Relaxed structures: amorphous In41Zn40Hf19 oxide

A learned potential made each cell by melting and quenching, and DFT then relaxed it at 0 K.

A cell of the glass, with its volume free (Hf8In18O60Zn17), relaxed in r2SCAN+rVV10:
103
Lattice="10.9125 0 0 0 10.9125 0 0 0 10.9125" pbc="T T T"
O 0.023 2.792 0.019
O 1.044 10.527 0.116
Zn 2.873 0.371 0.18
O 7.86 2.718 0.22
Zn 8.495 10.013 0.222
O 0.145 7.219 0.399
Zn 6.174 1.561 0.527
O 8.631 5.24 0.537
Hf 3.94 5.92 0.476
O 8.212 8.223 0.587
Hf 1.719 8.648 0.579
O 5.539 7.38 0.696
O 3.156 2.088 0.937
Zn 6.797 4.19 1.004
In 9.51 1.907 1.333
O 3.529 9.625 1.254
O 2.535 6.959 1.44
O 6.175 10.682 1.426
O 3.994 4.69 1.982
O 9.102 10.844 1.993
O 5.814 2.575 2.126
In 7.148 7.256 2.086
O 0.76 8.855 2.383
In 0.156 6.753 2.5
Zn 8.919 4.866 2.598
O 0.376 1.493 2.74
Hf 3.817 2.782 2.699
O 6.917 5.229 2.673
O 10.861 4.666 2.858
In 4.744 10.229 2.958
O 8.906 2.917 3.111
O 9.036 6.906 3.144
Hf 10.843 10.475 3.102
Zn 7.707 10.336 3.221
Zn 2.734 5.591 3.466
O 6.547 8.709 3.572
O 3.622 0.973 3.686
O 2.253 3.67 3.718
In 7.012 2.606 3.914
O 4.244 6.601 3.986
Hf 0.35 3.048 4.061
Zn 5.615 5.304 4.087
O 9.417 9.576 4.227
O 6.57 0.56 4.322
O 1.234 6.62 4.375
O 5.085 3.445 4.461
O 3.767 9.447 4.658
O 1.076 10.318 4.79
In 8.371 7.829 4.932
O 9.869 1.368 5.313
In 1.976 8.355 5.307
In 5.035 7.875 5.389
Hf 2.81 0.376 5.515
O 6.638 6.541 5.459
O 1.739 2.022 5.723
O 7.674 3.724 5.686
O 10.627 3.921 5.83
Zn 4.491 2.991 6.141
O 9.087 6.348 6.205
In 10.005 10.314 6.155
In 0.164 5.996 6.262
In 6.397 10.873 6.317
O 8.072 9.358 6.433
O 0.237 8.144 6.494
O 4.512 1.011 6.615
Hf 9.092 2.608 6.668
O 3.37 7.305 6.68
Hf 7.507 5.387 6.966
O 2.415 9.962 7.045
O 5.532 9.092 7.103
O 7.784 1.162 7.29
In 1.464 3.107 7.494
O 1.57 5.232 7.575
O 3.609 3.396 7.718
O 5.631 5.085 7.651
In 3.608 5.552 7.945
Zn 7.317 8.712 8.092
Zn 0.832 9.002 8.137
O 10.509 10.41 8.126
O 10.431 2.572 8.228
In 3.7 8.798 8.235
O 8.043 3.863 8.281
Zn 4.003 1.319 8.626
O 7.663 6.874 8.649
Zn 6.048 3.617 8.988
O 10.27 5.645 9.051
Zn 7.534 0.883 9.188
O 2.087 1.778 9.164
O 4.294 7.047 9.378
In 0.154 0.907 9.548
O 5.735 1.798 9.519
O 1.837 8.088 9.459
Zn 1.121 6.139 9.619
O 6.99 9.876 9.598
O 3.988 10.397 9.605
Zn 6.15 6.498 9.708
In 9.41 3.867 9.896
O 2.585 4.953 10.179
O 9.138 0.664 10.31
In 9.205 6.897 10.31
O 5.592 4.801 10.518
Zn 1.973 3.164 10.725
In 5.371 9.385 10.876

A cell of the glass, with its volume free (Hf8In16O56Zn16), relaxed in r2SCAN+rVV10:
96
Lattice="10.6158 0 0 0 10.6158 0 0 0 10.6158" pbc="T T T"
O 2.428 6.04 0.074
Hf 5.291 10.491 0.158
O 4.891 2.01 0.349
In 6.36 4.125 0.274
O 1.271 9.341 0.494
O 8.732 9.285 0.485
O 8.098 2.82 0.703
O 10.488 6.809 0.688
Zn 5.2 7.567 0.661
Hf 8.51 7.269 0.92
O 10.568 3.934 1.003
Hf 8.168 0.839 1.21
O 7.928 5.314 1.299
O 4.14 9.098 1.274
O 2.233 1.395 1.497
Hf 1.211 5.434 1.486
Zn 10.435 9.184 1.773
O 6.733 7.697 1.869
O 6.437 10.579 1.852
In 3.827 2.676 2.08
O 5.423 4.254 2.194
Hf 8.984 3.876 2.381
O 9.585 0.194 2.564
O 2.401 4.134 2.665
O 1.895 6.928 2.789
Zn 6.311 6.05 2.9
O 9.275 7.902 2.873
Hf 3.235 8.579 2.959
In 0.99 0.892 3.075
O 7.755 2.185 3.099
O 4.504 7.029 3.347
O 1.409 9.455 3.304
O 10.502 5.12 3.381
Zn 7.557 8.695 3.448
O 10.239 2.548 3.516
Zn 5.684 0.191 3.561
Zn 3.366 5.479 3.701
Zn 0.235 7.151 3.742
O 4.861 1.951 3.863
O 7.847 4.847 3.871
In 6.281 3.436 4.221
O 4.08 9.952 4.19
O 2.163 2.033 4.411
In 8.921 1.034 4.473
Hf 1.014 3.681 4.52
O 7.3 10.287 4.642
O 6.89 7.309 4.653
O 4.884 4.907 4.985
O 0.011 0.104 5.233
O 2.111 5.159 5.322
In 8.491 6.192 5.286
Zn 1.586 9.417 5.269
In 3.732 1.19 5.548
In 4.948 7.131 5.49
O 2.816 7.866 5.5
O 10.314 7.238 5.636
O 7.166 3.126 6.104
O 0.144 3.051 6.261
Zn 3.7 4.485 6.516
O 2.41 10.53 6.64
In 6.954 10.249 6.712
In 1.683 6.662 6.812
O 5.536 8.555 6.913
O 3.583 2.681 7.028
O 5.19 0.581 7.146
In 0.488 0.865 7.116
Zn 8.777 2.881 7.115
O 8.717 0.896 7.232
O 7.773 5.946 7.21
Zn 9.838 8.318 7.241
Zn 6.392 4.473 7.271
O 5.066 6.022 7.43
O 8.006 8.788 7.794
In 3.835 9.475 7.838
Zn 1.042 3.72 7.996
O 2.411 5.022 7.982
O 0.118 6.85 8.269
O 0.139 9.699 8.311
Hf 6.438 7.308 8.449
O 2.801 7.771 8.431
O 9.645 3.89 8.55
In 4.66 2.049 8.674
Zn 9.194 5.72 8.655
O 1.17 1.949 8.772
O 6.077 3.529 8.921
Zn 3.676 5.958 9.173
In 8.881 10.244 9.184
O 3.625 0.25 9.466
O 8.019 6.884 9.642
O 5.582 8.802 9.581
In 1.222 7.735 9.849
O 7.063 0.499 9.986
O 5.439 6.084 10.079
Zn 9.844 2.88 10.15
In 1.548 0.6 10.294
O 9.902 0.987 10.528

A cell of the glass, with its volume free (Hf8In18O60Zn17), relaxed in r2SCAN+rVV10:
103
Lattice="10.8934 0 0 0 10.8934 0 0 0 10.8934" pbc="T T T"
O 6.65 7.729 0.196
In 4.899 1.226 0.265
O 9.665 6.807 0.47
O 8.594 9.218 0.541
Zn 8.149 3.697 0.787
O 6.475 2.71 1.147
O 0.139 10.698 1.07
O 2.828 0.578 1.18
O 1.905 5.435 1.329
O 3.681 8.708 1.409
Zn 5.544 9.311 1.455
Zn 2.128 2.327 1.597
Hf 5.372 4.419 1.639
Zn 0.203 6.175 1.651
Hf 8.111 7.435 1.707
O 0.973 8.088 1.681
O 3.804 3.271 1.877
Zn 9.302 10.443 1.878
O 7.269 5.533 1.982
O 5.515 0.373 2.297
In 1.824 9.967 2.32
Zn 2.789 7.234 2.38
O 8.837 3.086 2.622
O 4.358 5.898 2.795
O 9.567 6.113 3.016
O 6.526 8.299 2.975
In 6.968 1.712 3.1
O 9.086 8.606 3.129
O 1.384 2.866 3.301
In 2.655 4.579 3.262
O 8.385 0.144 3.399
O 6.151 3.747 3.535
Zn 10.46 2.877 3.75
Hf 8.208 4.726 3.715
Zn 4.602 10.374 3.765
O 2.795 0.189 3.923
O 1.639 6.378 3.897
O 3.622 8.518 4.189
O 0.603 9.477 4.207
In 5.248 7.093 4.253
In 10.654 7.489 4.321
Hf 7.665 9.198 4.566
Zn 10.035 10.746 4.574
Zn 2.616 1.944 4.716
O 3.617 3.537 4.852
O 6.129 10.614 4.944
O 9.756 4.323 5.048
O 6.947 5.618 5.028
O 10.515 1.54 5.22
O 7.365 2.413 5.2
Hf 5.505 3.842 5.478
Zn 2.69 6.882 5.523
In 2.266 9.888 5.575
O 8.964 7.81 5.677
O 4.338 5.862 5.798
O 6.349 8.09 5.812
O 8.534 10.441 6.031
Zn 9.084 2.73 6.178
O 0.879 6.874 6.407
O 2.536 1.08 6.519
Hf 6.763 0.723 6.597
O 5.235 2.077 6.557
In 10.804 5.114 6.864
Hf 7.14 6.465 6.945
O 3.184 8.548 6.894
O 0.553 9.847 6.984
In 0.559 1.115 7.073
O 6.196 4.602 7.324
Zn 5.067 8.756 7.291
O 10.791 3.119 7.365
In 9.474 9.027 7.391
O 8.81 5.386 7.484
O 8.072 1.902 7.738
Zn 4.133 5.668 7.813
O 6.253 10.151 7.934
In 3.848 2.207 8.116
O 5.515 6.997 8.233
In 1.543 8.088 8.16
O 3.075 4.144 8.296
O 7.92 7.754 8.418
In 7.122 3.456 8.859
O 10.496 7.913 8.911
O 0.126 1.091 9.103
O 8.852 10.182 9.066
O 0.285 5.226 9.166
Zn 9.005 1.08 9.344
O 2.839 6.82 9.303
O 3.509 0.721 9.443
In 9.275 6.204 9.403
O 5.501 2.409 9.475
In 0.009 3.215 9.503
Hf 7.198 9.271 9.723
O 1.681 9.292 9.943
Zn 5.947 6.285 10.034
O 7.579 5.07 10.114
O 8.98 2.774 10.207
In 1.693 0.477 10.313
In 2.562 4.885 10.26
Zn 3.129 8.132 10.632
O 1.668 2.916 10.685
O 5.899 10.339 10.721
O 4.635 5.164 10.82
In 10.687 8.793 10.867

A cell of the glass, with its volume free (Hf8In16O57Zn17), relaxed in r2SCAN+rVV10:
98
Lattice="10.8717 0 0 0 10.8717 0 0 0 10.8717" pbc="T T T"
O 5.849 3.465 0.14
O 2.961 3.063 0.234
O 8.142 1.514 0.371
Zn 0.042 8.426 0.391
O 3.638 5.828 0.57
Zn 3.222 7.737 0.636
O 9.348 7.386 0.769
O 6.41 6.487 1.114
Zn 5.176 4.967 1.329
In 1.515 2.148 1.429
Zn 10.43 5.09 1.388
O 1.53 8.189 1.492
O 4.271 8.908 1.787
O 7.375 9.727 1.813
O 4.649 1.111 1.992
In 7.675 0.844 2.257
O 0.696 3.812 2.259
In 6.053 8.155 2.389
O 1.591 0.396 2.499
Zn 8.914 7.401 2.671
O 5.653 4.104 2.998
In 3.434 10.367 2.97
O 10.264 5.981 3.14
O 9.318 1.353 3.4
O 2.893 2.861 3.393
In 1.072 7.513 3.369
O 10.122 8.796 3.452
In 10.776 10.814 3.528
Hf 4.817 2.397 3.635
O 7.278 6.863 3.631
O 2.624 6.12 3.786
O 6.667 1.376 3.974
Hf 1.734 4.289 3.971
Zn 6.713 4.96 4.299
O 5.298 8.721 4.42
O 2.299 9.138 4.395
O 4.169 0.576 4.742
Zn 3.6 7.698 4.801
Zn 8.365 2.206 4.917
O 0.103 3.479 4.992
In 9.858 5.265 5.127
O 8.098 4.068 5.34
In 6.17 10.604 5.303
O 0.426 6.936 5.431
O 4.86 3.155 5.561
In 6.658 7.555 5.586
In 9.822 8.481 5.564
O 10.858 10.554 5.558
O 7.843 9.354 5.666
Zn 1.888 10.271 5.991
O 2.251 4.367 6.057
O 8.572 6.687 6.129
Zn 4.186 4.837 6.348
O 6.117 5.564 6.252
O 7.808 1.125 6.475
O 3.661 6.842 6.511
In 3.949 1.75 6.727
Zn 1.803 6.237 6.667
Zn 9.542 0.222 6.985
In 0.652 3.034 7.015
O 2.009 1.361 7.126
O 5.331 0.144 7.211
O 9.857 4.5 7.367
Hf 7.843 5.066 7.421
O 6.067 8.324 7.5
O 9.938 9.1 7.538
O 2.245 9.722 7.804
Hf 6.821 1.326 8.246
O 10.518 1.409 8.159
In 8.027 8.727 8.164
O 0.992 6.642 8.365
In 4.797 6.894 8.363
Zn 0.784 8.497 8.38
O 4.969 2.341 8.507
O 7.561 3.228 8.51
O 3.799 5.024 8.598
O 8.865 6.502 8.721
In 4.278 9.954 8.811
O 1.088 3.894 8.895
O 8.21 10.828 8.948
O 6.523 5.693 9.011
Hf 1.304 0.436 9.086
Zn 5.437 4.072 9.178
Hf 10.55 5.357 9.158
O 3.906 8.165 9.695
O 5.807 0.252 9.88
O 3.099 0.485 9.91
O 0.37 9.683 9.878
Zn 9.577 1.022 9.999
O 7.258 8.374 10.03
Hf 2.52 4.752 10.188
Zn 7.769 3.319 10.647
Hf 7.794 6.561 10.586
O 0.459 1.397 10.692
In 4.574 1.702 10.829
O 9.05 4.76 10.768
O 0.813 5.65 10.837
Zn 7.151 10.115 10.783

A cell of the glass, with its volume free (Hf8In18O60Zn17), relaxed in r2SCAN+rVV10:
103
Lattice="10.9457 0 0 0 10.9457 0 0 0 10.9457" pbc="T T T"
O 2.822 9.725 0.016
In 10.116 8.825 0.101
O 0.029 10.782 0.343
O 5.72 1.311 0.505
Zn 7.317 7.428 0.576
O 0.451 4.774 0.792
O 5.797 4.354 0.916
Hf 6.905 10.713 1.022
O 8.293 9.042 1.164
O 2.821 1.075 1.319
O 8.369 4.68 1.255
O 0.706 7.919 1.268
In 4.57 2.72 1.458
O 10.416 2.193 1.592
O 3.552 7.972 1.656
O 2.755 3.782 1.765
O 6.187 6.757 1.931
In 3.491 10.12 1.966
Zn 10.06 4.158 2.172
In 10.053 0.18 2.273
O 5.511 9.984 2.318
In 1.497 2.228 2.55
Hf 6.829 4.867 2.625
O 7.973 0.424 2.7
Hf 4.62 7.145 3.141
O 6.055 2.866 3.15
In 1.048 8.031 3.295
O 10.271 9.416 3.461
O 0.621 3.912 3.643
O 4.874 5.219 3.639
Zn 7.715 2.016 3.791
O 8.708 3.723 3.766
In 2.725 4.682 3.82
O 2.612 6.737 3.818
Zn 8.92 7.841 3.772
O 2.452 9.675 3.791
O 0.365 1.042 3.906
O 7.724 6.283 3.906
Zn 6.558 10.141 3.977
O 3.062 2.565 4.159
O 10.571 6.861 4.298
Zn 4.974 2.229 4.608
O 5.203 8.3 4.642
In 10.353 2.734 4.936
O 7.878 9.096 4.902
O 5.36 0.339 5.021
Zn 1.295 10.721 5.031
Zn 3.967 9.754 5.117
Zn 9.353 10.304 5.138
O 8.828 1.249 5.335
In 8.315 5.127 5.488
In 0.531 5.986 5.876
O 2.221 4.755 6.027
Zn 6.598 8.029 5.978
O 7.218 3.446 6.143
O 2.705 0.376 6.233
In 2.489 2.613 6.223
O 10.087 4.427 6.3
O 10.861 9.933 6.337
O 4.535 2.68 6.586
O 0.542 2.257 6.812
O 6.997 6.208 6.807
Zn 8.025 1.955 7.03
O 1.603 7.569 6.97
In 4.748 0.578 7.11
O 4.482 9.407 7.112
In 5.745 4.344 7.24
O 9.827 6.965 7.369
Zn 0.101 0.546 7.583
Zn 2.678 9.252 7.706
O 7.091 8.886 7.782
Zn 2.607 6.089 7.923
Hf 10.944 8.516 7.89
O 6.594 0.97 8.034
Zn 10.766 3.651 8.018
O 4.369 5.493 8.151
O 9.336 1.112 8.323
In 8.001 7.093 8.46
O 1.279 10.291 8.661
O 1.177 4.887 8.884
In 5.25 8.539 8.94
Hf 7.857 10.594 8.93
O 3.834 0.776 9.033
O 9.443 9.319 9.021
O 3.288 7.92 9.095
O 6.412 3.724 9.202
Zn 5.367 2.008 9.637
O 9.533 3.769 9.572
O 0.598 7.647 9.694
O 6.275 6.917 9.845
O 1.147 2.23 10.027
Hf 2.232 0.482 10.14
In 10.498 5.678 10.145
In 4.981 5.211 10.153
O 6.379 9.827 10.171
O 3.837 3.227 10.294
O 8.914 6.935 10.358
In 10.043 1.786 10.461
Zn 7.741 4.02 10.54
O 8.282 0.643 10.684
Hf 2.051 4.063 10.691
O 3.041 5.853 10.795
Hf 2.349 7.738 10.942

A cell of the glass, with its volume free (Hf8In18O60Zn17), relaxed in r2SCAN+rVV10:
103
Lattice="10.9864 0 0 0 10.9864 0 0 0 10.9864" pbc="T T T"
In 9.113 1.209 0.227
O 3.588 9.196 0.274
O 6.097 7.545 0.465
In 10.373 7.034 0.643
O 7.153 1.807 0.66
O 8.123 10.222 0.655
O 3.261 6.365 0.768
O 8.702 5.653 0.931
O 3.005 3.441 0.955
In 1.46 9.474 0.951
Zn 6.328 10.952 0.987
O 4.549 0.936 1.058
O 5.905 4.383 1.358
O 1.952 0.426 1.572
Hf 1.882 4.948 1.565
Hf 4.517 7.952 1.64
O 0.373 3.327 1.749
O 10.732 8.74 1.857
O 10.05 0.802 2.08
Zn 9.695 4.332 2.103
Zn 9.317 9.931 2.193
Zn 6.522 2.771 2.285
In 7.057 5.82 2.309
O 0.117 5.867 2.283
O 5.482 9.744 2.35
Hf 3.824 0.188 2.73
Hf 0.689 1.663 2.715
O 2.894 9.078 2.664
O 8.088 3.858 3.106
O 5.327 6.886 3.132
O 5.727 1.375 3.543
O 2.305 4.817 3.525
O 2.655 1.617 3.739
O 8.356 10.005 3.843
O 8.232 6.492 3.965
Zn 0.543 5.766 4.145
In 6.379 10.385 4.275
O 5.36 4.069 4.429
O 10.828 1.711 4.527
In 3.431 3.385 4.572
In 2.887 8.484 4.61
O 4.266 10.305 4.635
Zn 8.569 4.717 4.839
Zn 5.383 5.951 4.815
O 1.26 7.225 5.145
In 8.577 8.17 5.098
O 10.473 4.68 5.344
In 9.454 0.343 5.399
In 6.304 2.464 5.432
O 10.29 9.472 5.443
O 3.915 7.058 5.737
O 7.361 0.678 5.893
O 6.853 9.107 5.968
In 0.466 2.917 6.144
O 2.132 9.601 6.169
In 3.424 0.264 6.323
O 2.367 4.123 6.288
O 4.436 2.166 6.373
O 7.763 3.662 6.378
Zn 2.36 6.029 6.391
O 6.438 6.307 6.382
Hf 0.488 8.496 6.719
O 9.653 7.334 6.771
O 1.921 1.546 6.989
In 5.345 7.973 6.97
O 10.132 1.369 7.148
Zn 10.302 5.575 7.273
O 4.847 10.077 7.454
Zn 6.919 5.024 7.64
Hf 6.98 10.603 7.777
O 10.825 3.858 7.93
O 1.214 6.739 7.86
In 3.129 3.1 8.042
In 8.903 2.836 8.057
O 8.657 9.836 8.168
Zn 8.465 7.478 8.326
O 0.517 9.62 8.287
O 7.329 1.521 8.46
O 8.65 5.413 8.507
In 0.77 0.68 8.562
O 6.634 8.191 8.699
O 3.912 7.728 8.917
O 3.267 4.962 9.139
O 2.795 0.081 9.347
O 1.564 2.457 9.545
O 6.211 5.006 9.516
Hf 4.196 9.743 9.453
O 4.47 2.528 9.612
Hf 2.206 6.64 9.623
Zn 10.047 9.516 9.572
Zn 5.601 6.825 9.684
O 5.974 10.607 9.813
Zn 0.197 3.773 9.894
Zn 6.158 1.743 9.965
O 9.163 7.898 10.146
O 9.307 3.107 10.192
O 10.693 0.199 10.332
Zn 8.099 4.812 10.304
O 1.066 8.022 10.556
Zn 7.444 8.744 10.628
O 0.833 5.408 10.701
In 4.575 4.347 10.783
In 2.932 1.605 10.886
